Relaxed crystal structures

HgZn3Se4 (Pmm2), relaxed in r2SCAN+rVV10:
{"group": "Pmm2", "cell": {"a": 4.054, "b": 8.153, "c": 5.781}, "sites": [["Hg", "1a", 0, 0, 0], ["Zn", "2h", 0.5, 0.2597, 0.5047], ["Zn", "1b", 0, 0.5, 0.0065], ["Se", "1c", 0.5, 0, 0.2942], ["Se", "2g", 0, 0.2667, 0.7427], ["Se", "1d", 0.5, 0.5, 0.2468]]}

In3SeS2 (Cm), relaxed in r2SCAN+rVV10:
{"group": "Cm", "cell": {"a": 6.785, "b": 11.754, "c": 8.564, "beta": 105.56}, "sites": [["In", "2a", 0.3988, 0, 0.1697], ["In", "2a", 0.284, 0, 0.8317], ["In", "4b", 0.8884, 0.1699, 0.1703], ["In", "4b", 0.7742, 0.17, 0.8324], ["Se", "2a", 0.1115, 0, 0.3243], ["Se", "2a", 0.8913, 0, 0.6778], ["S", "4b", 0.1061, 0.3332, 0.3117], ["S", "4b", 0.8964, 0.3331, 0.6906]]}

InGa2Se3 (P1), relaxed in r2SCAN+rVV10:
{"group": "P1", "cell": {"a": 6.656, "b": 6.655, "c": 8.468, "alpha": 82.4, "beta": 105.21, "gamma": 120.02}, "sites": [["In", "1a", 0.0547, 0, 0.164], ["Ga", "1a", 0.949, 0.0007, 0.8465], ["Ga", "1a", 0.3946, 0.6672, 0.1847], ["In", "1a", 0.2889, 0.6678, 0.867], ["Ga", "1a", 0.7233, 0.3347, 0.1671], ["Ga", "1a", 0.6226, 0.335, 0.8647], ["Se", "1a", 0.7589, 0.0059, 0.3175], ["Se", "1a", 0.1012, 0.6478, 0.3191], ["Se", "1a", 0.4585, 0.3475, 0.317], ["Se", "1a", 0.8852, 0.6629, 0.7127], ["Se", "1a", 0.2443, 0.3205, 0.7138], ["Se", "1a", 0.5855, 0.0211, 0.7136]]}

InGa2Se3 (C2/c), relaxed in r2SCAN+rVV10:
{"group": "C2/c", "cell": {"a": 11.525, "b": 6.654, "c": 16.397, "beta": 89.95}, "sites": [["Ga", "8f", -0.0001, 0.1675, 0.3253], ["In", "8f", 0.3327, 0.1662, 0.3241], ["Ga", "8f", 0.6669, 0.166, 0.3342], ["Se", "8f", 0.3359, 0.8162, 0.4009], ["Se", "8f", 0.5069, 0.3459, 0.3998], ["Se", "8f", 0.1566, 0.3376, 0.4012]]}
